Relaxed surfaces of CsNb3O8 (Pmmn)

Miller indices refer to the conventional cell with roughly a = 3.8 Å, b = 9.2 Å, c = 11.6 Å. A slab's termination, or an adsorbate's site, needn't be the most stable one. Unless it was free, the lattice is the bulk crystal's, which may come from another functional.

A (001) slab (2 Cs, 6 Nb and 16 O atoms), relaxed in r2SCAN:
24
Lattice="3.8089 0 0 0 9.2288 0 0 0 26.8877" pbc="T T F"
Cs 2.857 2.307 8.467
O 0.952 0.467 9.579
O 0.952 4.147 9.579
O 0.952 6.922 10.073
Nb 0.952 5.219 10.97
Nb 0.952 8.624 10.97
O 2.857 5.491 11.541
O 2.857 8.352 11.541
O 0.952 0.893 12.411
O 0.952 3.721 12.411
O 0.952 6.922 12.771
Nb 2.857 6.922 13.341
Nb 0.952 2.307 13.547
O 2.857 2.307 14.117
O 2.857 5.508 14.477
O 2.857 8.336 14.477
O 0.952 0.877 15.347
O 0.952 3.738 15.347
Nb 2.857 0.605 15.917
Nb 2.857 4.01 15.917
O 2.857 2.307 16.814
O 2.857 5.081 17.309
O 2.857 8.762 17.309
Cs 0.952 6.922 18.42

A (001) slab with OH added as an adsorbate (4 Cs, 1 H, 12 Nb and 33 O atoms, net moment 1 μB), relaxed in r2SCAN with the first 24 atoms held:
50
Lattice="7.6178 0 0 0 9.2288 0 0 0 26.8877" pbc="T T F"
Cs 2.857 2.307 7.217
Cs 6.666 2.307 7.217
O 0.952 0.467 8.329
O 4.761 0.467 8.329
O 0.952 4.147 8.329
O 4.761 4.147 8.329
O 0.952 6.922 8.823
O 4.761 6.922 8.823
Nb 0.952 5.219 9.72
Nb 4.761 5.219 9.72
Nb 0.952 8.624 9.72
Nb 4.761 8.624 9.72
O 2.857 5.491 10.291
O 6.666 5.491 10.291
O 2.857 8.352 10.291
O 6.666 8.352 10.291
O 0.952 0.893 11.161
O 4.761 0.893 11.161
O 0.952 3.721 11.161
O 4.761 3.721 11.161
O 0.952 6.922 11.521
O 4.761 6.922 11.521
Nb 2.857 6.922 12.091
Nb 6.666 6.922 12.091
Nb 0.953 2.307 12.299
Nb 4.761 2.307 12.299
O 2.857 2.308 12.859
O 6.666 2.308 12.859
O 2.857 5.505 13.223
O 6.666 5.504 13.221
O 2.857 8.338 13.223
O 6.666 8.34 13.22
O 0.953 0.875 14.105
O 4.761 0.876 14.105
O 0.953 3.741 14.107
O 4.761 3.74 14.106
Nb 2.857 0.588 14.678
Nb 6.665 0.589 14.675
Nb 2.857 4.027 14.679
Nb 6.665 4.026 14.676
O 2.856 2.308 15.557
O 6.666 2.307 15.557
O 2.858 5.089 16.066
O 6.664 5.096 16.057
O 6.664 8.748 16.055
O 2.858 8.755 16.065
Cs 0.941 6.922 17.336
Cs 4.773 6.923 17.342
O 6.67 6.936 19.886
H 6.677 6.93 20.853

A (001) slab with OH added as an adsorbate (4 Cs, 1 H, 12 Nb and 33 O atoms, net moment 1 μB), relaxed in r2SCAN with the first 24 atoms held:
50
Lattice="7.6178 0 0 0 9.2288 0 0 0 26.8877" pbc="T T F"
Cs 2.857 2.307 7.217
Cs 6.666 2.307 7.217
O 0.952 0.467 8.329
O 4.761 0.467 8.329
O 0.952 4.147 8.329
O 4.761 4.147 8.329
O 0.952 6.922 8.823
O 4.761 6.922 8.823
Nb 0.952 5.219 9.72
Nb 4.761 5.219 9.72
Nb 0.952 8.624 9.72
Nb 4.761 8.624 9.72
O 2.857 5.491 10.291
O 6.666 5.491 10.291
O 2.857 8.352 10.291
O 6.666 8.352 10.291
O 0.952 0.893 11.161
O 4.761 0.893 11.161
O 0.952 3.721 11.161
O 4.761 3.721 11.161
O 0.952 6.922 11.521
O 4.761 6.922 11.521
Nb 2.857 6.922 12.091
Nb 6.666 6.922 12.091
Nb 0.949 2.308 12.297
Nb 4.764 2.308 12.297
O 2.857 2.297 12.879
O 6.666 2.313 12.858
O 2.857 5.523 13.248
O 6.665 5.507 13.226
O 6.666 8.34 13.218
O 2.857 8.357 13.198
O 0.952 0.884 14.087
O 4.761 0.884 14.087
O 0.959 3.738 14.108
O 4.754 3.738 14.108
Nb 2.857 0.619 14.631
Nb 6.666 0.604 14.668
Nb 2.857 4.019 14.684
Nb 6.665 4.024 14.68
O 2.856 2.283 15.59
O 6.666 2.308 15.559
O 2.857 8.716 15.999
O 6.665 8.757 16.048
O 2.857 5.075 16.077
O 6.665 5.091 16.066
Cs 0.958 6.966 17.297
Cs 4.755 6.965 17.297
H 2.857 0.963 17.701
O 2.856 0.125 18.193

A (001) slab (4 Cs, 12 Nb and 32 O atoms), relaxed in HSE06+D4 with the first 24 atoms held:
48
Lattice="7.6178 0 0 0 9.2288 0 0 0 26.8877" pbc="T T F"
Cs 2.857 2.307 7.217
Cs 6.666 2.307 7.217
O 0.952 0.467 8.329
O 4.761 0.467 8.329
O 0.952 4.147 8.329
O 4.761 4.147 8.329
O 0.952 6.922 8.823
O 4.761 6.922 8.823
Nb 0.952 5.219 9.72
Nb 4.761 5.219 9.72
Nb 0.952 8.624 9.72
Nb 4.761 8.624 9.72
O 2.857 5.491 10.291
O 6.666 5.491 10.291
O 2.857 8.352 10.291
O 6.666 8.352 10.291
O 0.952 0.893 11.161
O 4.761 0.893 11.161
O 0.952 3.721 11.161
O 4.761 3.721 11.161
O 0.952 6.922 11.521
O 4.761 6.922 11.521
Nb 2.857 6.922 12.091
Nb 6.666 6.922 12.091
Nb 0.952 2.307 12.273
Nb 4.761 2.307 12.273
O 2.857 2.307 12.828
O 6.666 2.307 12.828
O 2.857 5.517 13.209
O 6.666 5.517 13.209
O 2.857 8.326 13.209
O 6.666 8.326 13.209
O 0.952 0.882 14.052
O 4.761 0.882 14.052
O 0.952 3.732 14.052
O 4.761 3.732 14.052
Nb 2.857 0.618 14.612
Nb 6.666 0.618 14.612
Nb 2.857 3.996 14.612
Nb 6.666 3.996 14.612
O 2.857 2.307 15.504
O 6.666 2.307 15.504
O 2.857 5.057 15.992
O 6.666 5.057 15.992
O 2.857 8.787 15.992
O 6.666 8.787 15.992
Cs 0.952 6.922 17.052
Cs 4.761 6.922 17.052

A (001) slab with OH added as an adsorbate (4 Cs, 1 H, 12 Nb and 33 O atoms, net moment 1 μB), relaxed in HSE06+D4 with the first 24 atoms held:
50
Lattice="7.6178 0 0 0 9.2288 0 0 0 26.8877" pbc="T T F"
Cs 2.857 2.307 7.217
Cs 6.666 2.307 7.217
O 0.952 0.467 8.329
O 4.761 0.467 8.329
O 0.952 4.147 8.329
O 4.761 4.147 8.329
O 0.952 6.922 8.823
O 4.761 6.922 8.823
Nb 0.952 5.219 9.72
Nb 4.761 5.219 9.72
Nb 0.952 8.624 9.72
Nb 4.761 8.624 9.72
O 2.857 5.491 10.291
O 6.666 5.491 10.291
O 2.857 8.352 10.291
O 6.666 8.352 10.291
O 0.952 0.893 11.161
O 4.761 0.893 11.161
O 0.952 3.721 11.161
O 4.761 3.721 11.161
O 0.952 6.922 11.521
O 4.761 6.922 11.521
Nb 2.857 6.922 12.091
Nb 6.666 6.922 12.091
Nb 0.948 2.308 12.274
Nb 4.765 2.308 12.274
O 2.857 2.298 12.842
O 6.666 2.314 12.822
O 2.857 5.533 13.234
O 6.665 5.516 13.211
O 2.857 8.348 13.179
O 6.666 8.328 13.207
O 0.95 0.89 14.04
O 4.763 0.89 14.04
O 0.959 3.735 14.067
O 4.755 3.735 14.067
Nb 2.857 0.627 14.57
Nb 6.666 0.622 14.613
Nb 2.857 4 14.635
Nb 6.665 4.014 14.629
O 2.856 2.283 15.537
O 6.666 2.311 15.501
O 2.857 8.752 15.928
O 2.857 5.046 16.018
O 6.665 5.072 16.005
O 6.665 8.789 15.986
Cs 0.96 6.982 17.157
Cs 4.753 6.982 17.158
H 2.857 1.149 17.51
O 2.856 0.385 18.116
